Relaxed structures: I4/mmm TiAl3(112) on I-42m NiSi3P4(102)

3 cells of TiAl3(112) on 1 of NiSi3P4(102), with [1-10] along [010]; the film is strained by −3.7% and −4.5% in the plane and +0.7% along its normal. The learned potential PET-MAD placed the film on the substrate, for up to three pairs of terminations. DFT then relaxed up to 6 Å on each side of the interface, with the rest of the substrate held and the rest of the film rigid, and the same atoms of each slab alone.

The interface (54 Al, 13 Ni, 52 P, 39 Si and 18 Ti atoms), relaxed in r2SCAN+rVV10:
176
Lattice="5.1548 0 0 0 14.6 0 0 0 50.4" pbc="T T F"
P 1.194 1.849 7.025
P 1.347 5.435 7.608
P 1.139 9.335 7.696
P 1.273 12.862 7.778
Si 0.593 3.485 8.334
Ni 0.561 7.343 8.329
Si 0.567 0.312 8.413
Si 0.396 11.055 8.881
Ni 2.15 1.862 9.328
Si 2.522 5.512 9.448
P 3.768 0.256 9.543
P 3.755 3.537 9.514
P 3.929 7.311 9.482
Si 2.401 8.995 9.46
Si 2.579 12.913 9.574
P 3.577 10.94 9.789
P 1.27 1.906 11.347
Si 5.077 3.7 11.346
Ni 0.059 11.024 11.253
Si 5.069 0.112 11.389
Si 0.009 7.294 11.378
P 1.24 9.179 11.404
P 1.217 12.854 11.412
P 1.344 5.462 11.452
P 3.91 11.01 13.133
Si 2.577 1.87 13.209
P 3.823 3.772 13.194
Ni 2.577 5.52 13.209
P 3.823 7.268 13.224
Si 2.577 9.17 13.209
Si 2.577 12.82 13.209
P 3.91 0.03 13.286
Ni 0 0.04 15.034
P 1.245 1.788 15.049
Si 0 3.69 15.034
P 1.332 5.53 14.958
Si 0 7.34 15.034
Si 0 10.99 15.034
P 1.245 12.892 15.019
P 1.332 9.15 15.111
P 3.91 0.05 16.783
P 3.823 7.412 16.844
Si 2.577 1.86 16.859
P 3.91 3.67 16.936
Si 2.577 5.51 16.859
Ni 2.577 9.16 16.859
P 3.823 10.908 16.874
Si 2.577 12.81 16.859
P 1.332 9.17 18.608
Si 0 0.03 18.684
P 1.245 1.932 18.669
Ni 0 3.68 18.684
P 1.245 5.428 18.699
Si 0 7.33 18.684
Si 0 10.98 18.684
P 1.332 12.79 18.761
P 3.91 3.69 20.433
Si 2.577 1.85 20.509
Si 2.577 5.5 20.509
Si 2.577 9.15 20.509
P 3.823 11.052 20.494
Ni 2.577 12.8 20.509
P 3.823 14.548 20.524
P 3.91 7.31 20.586
Si 0 0.02 22.334
Si 0 3.67 22.334
P 1.245 5.572 22.319
Ni 0 7.32 22.334
P 1.245 9.068 22.349
Si 0 10.97 22.334
P 1.332 12.81 22.258
P 1.332 1.83 22.411
P 3.823 0.092 24.144
P 3.91 7.33 24.083
Ni 2.577 1.84 24.159
P 3.823 3.588 24.174
Si 2.577 5.49 24.159
Si 2.577 9.14 24.159
P 3.91 10.95 24.236
Si 2.577 12.79 24.159
P 1.36 1.833 25.937
P 1.205 9.198 25.912
Ni 0.068 11.002 25.888
Si 5.149 0.014 26.045
Si 5.153 3.654 26.019
Si 5.139 7.291 25.981
P 1.28 12.759 26.009
P 1.341 5.473 26.1
P 3.872 10.975 27.523
Si 2.577 9.161 27.68
P 3.79 3.737 27.821
Ni 2.596 5.536 27.844
P 3.843 7.296 27.825
Si 2.628 1.781 27.864
Si 2.574 12.768 27.853
P 4.015 14.543 28.091
Si 0.007 3.647 29.627
P 1.328 5.564 29.647
P 1.34 9.33 29.565
Si 4.8 10.906 29.555
P 1.383 1.79 29.726
Si 5.138 7.429 29.687
P 1.246 12.495 29.652
Ni 0.199 14.469 29.947
Ti 2.557 10.81 31.546
Al 3.883 13.257 31.737
Ti 2.512 1.112 31.836
Al 3.883 3.487 31.799
Al 3.904 8.267 31.801
Al 0.005 5.827 31.903
Ti 2.562 5.922 31.871
Al 1.329 13.267 31.942
Al 5.08 1.035 31.959
Al 1.368 3.5 32.02
Al 1.395 8.34 31.988
Al 5.12 10.651 32.028
Al 2.609 12.141 34.109
Ti 0.025 12.197 34.148
Al 1.294 0.028 34.206
Al 2.607 2.421 34.213
Ti 0.032 2.462 34.165
Al 1.306 4.9 34.225
Al 3.892 4.863 34.175
Ti 0.052 7.323 34.163
Al 2.629 7.284 34.21
Al 3.896 9.733 34.188
Al 1.318 9.755 34.206
Al 3.877 14.592 34.156
Al 1.332 1.405 36.483
Al 3.902 1.403 36.484
Al 0.035 3.837 36.48
Ti 2.615 3.837 36.481
Al 1.332 6.271 36.483
Al 3.902 6.27 36.484
Al 0.035 8.703 36.48
Ti 2.615 8.704 36.481
Al 1.332 11.138 36.483
Al 3.902 11.137 36.484
Al 0.035 13.57 36.48
Ti 2.615 13.571 36.481
Ti 0.038 0.357 38.778
Al 2.612 0.357 38.777
Al 1.324 2.79 38.781
Al 3.909 2.791 38.78
Ti 0.038 5.224 38.778
Al 2.612 5.223 38.777
Al 1.324 7.657 38.781
Al 3.909 7.658 38.78
Ti 0.038 10.091 38.778
Al 2.612 10.09 38.777
Al 1.324 12.523 38.781
Al 3.909 12.525 38.78
Al 0.038 1.721 41.05
Al 0.038 6.588 41.05
Al 0.038 11.454 41.05
Ti 2.617 1.755 41.091
Al 1.332 4.18 41.088
Al 3.9 4.18 41.086
Ti 2.617 6.622 41.091
Al 1.332 9.047 41.088
Al 3.9 9.047 41.086
Ti 2.617 11.488 41.091
Al 1.332 13.913 41.088
Al 3.9 13.913 41.086
Ti 0.038 3.108 43.318
Ti 0.038 7.974 43.318
Ti 0.038 12.841 43.318
Al 1.304 0.729 43.406
Al 3.927 0.726 43.403
Al 2.617 3.236 43.447
Al 1.304 5.595 43.406
Al 3.927 5.593 43.403
Al 2.617 8.102 43.447
Al 1.304 10.462 43.406
Al 3.927 10.459 43.403
Al 2.617 12.969 43.447

The strained slab of I4/mmm TiAl3(112) alone (54 Al and 18 Ti atoms), relaxed in r2SCAN+rVV10:
72
Lattice="5.1548 0 0 0 14.6 0 0 0 25.6" pbc="T T F"
Al 0.072 1.026 6.877
Al 0.072 5.893 6.877
Al 0.072 10.76 6.877
Al 1.387 3.511 7.021
Al 3.913 3.511 7.02
Al 1.387 8.378 7.021
Al 3.913 8.378 7.02
Al 1.387 13.245 7.021
Al 3.913 13.244 7.02
Ti 2.65 1.113 7.108
Ti 2.65 5.98 7.108
Ti 2.65 10.846 7.108
Al 1.356 0.041 9.326
Al 3.943 0.041 9.325
Ti 0.073 2.467 9.318
Al 1.356 4.907 9.326
Al 3.943 4.907 9.326
Ti 0.073 7.334 9.318
Al 1.356 9.774 9.326
Al 3.943 9.774 9.326
Ti 0.073 12.2 9.318
Al 2.65 2.491 9.363
Al 2.65 7.358 9.363
Al 2.65 12.225 9.363
Al 1.367 1.411 11.653
Al 3.936 1.41 11.654
Al 0.07 3.843 11.65
Ti 2.65 3.844 11.652
Al 1.367 6.278 11.653
Al 3.936 6.277 11.654
Al 0.07 8.71 11.65
Ti 2.65 8.711 11.652
Al 1.367 11.145 11.653
Al 3.936 11.143 11.654
Al 0.07 13.577 11.65
Ti 2.65 13.577 11.652
Ti 0.072 0.364 13.949
Al 2.647 0.363 13.947
Ti 0.072 5.231 13.949
Al 2.647 5.23 13.947
Ti 0.072 10.097 13.949
Al 2.647 10.097 13.947
Al 1.359 2.797 13.951
Al 3.944 2.798 13.95
Al 1.359 7.663 13.951
Al 3.944 7.665 13.95
Al 1.359 12.53 13.951
Al 3.944 12.531 13.95
Al 0.073 1.727 16.22
Al 0.073 6.594 16.22
Al 0.073 11.461 16.22
Ti 2.652 1.762 16.261
Al 1.367 4.187 16.259
Al 3.934 4.186 16.257
Ti 2.652 6.628 16.261
Al 1.367 9.053 16.259
Al 3.934 9.053 16.257
Ti 2.652 11.495 16.261
Al 1.367 13.92 16.259
Al 3.934 13.92 16.257
Ti 0.073 3.114 18.489
Ti 0.073 7.981 18.489
Ti 0.073 12.848 18.489
Al 1.339 0.735 18.576
Al 3.961 0.733 18.573
Al 2.651 3.242 18.618
Al 1.339 5.602 18.576
Al 3.961 5.599 18.573
Al 2.651 8.109 18.618
Al 1.339 10.469 18.576
Al 3.961 10.466 18.573
Al 2.651 12.976 18.618
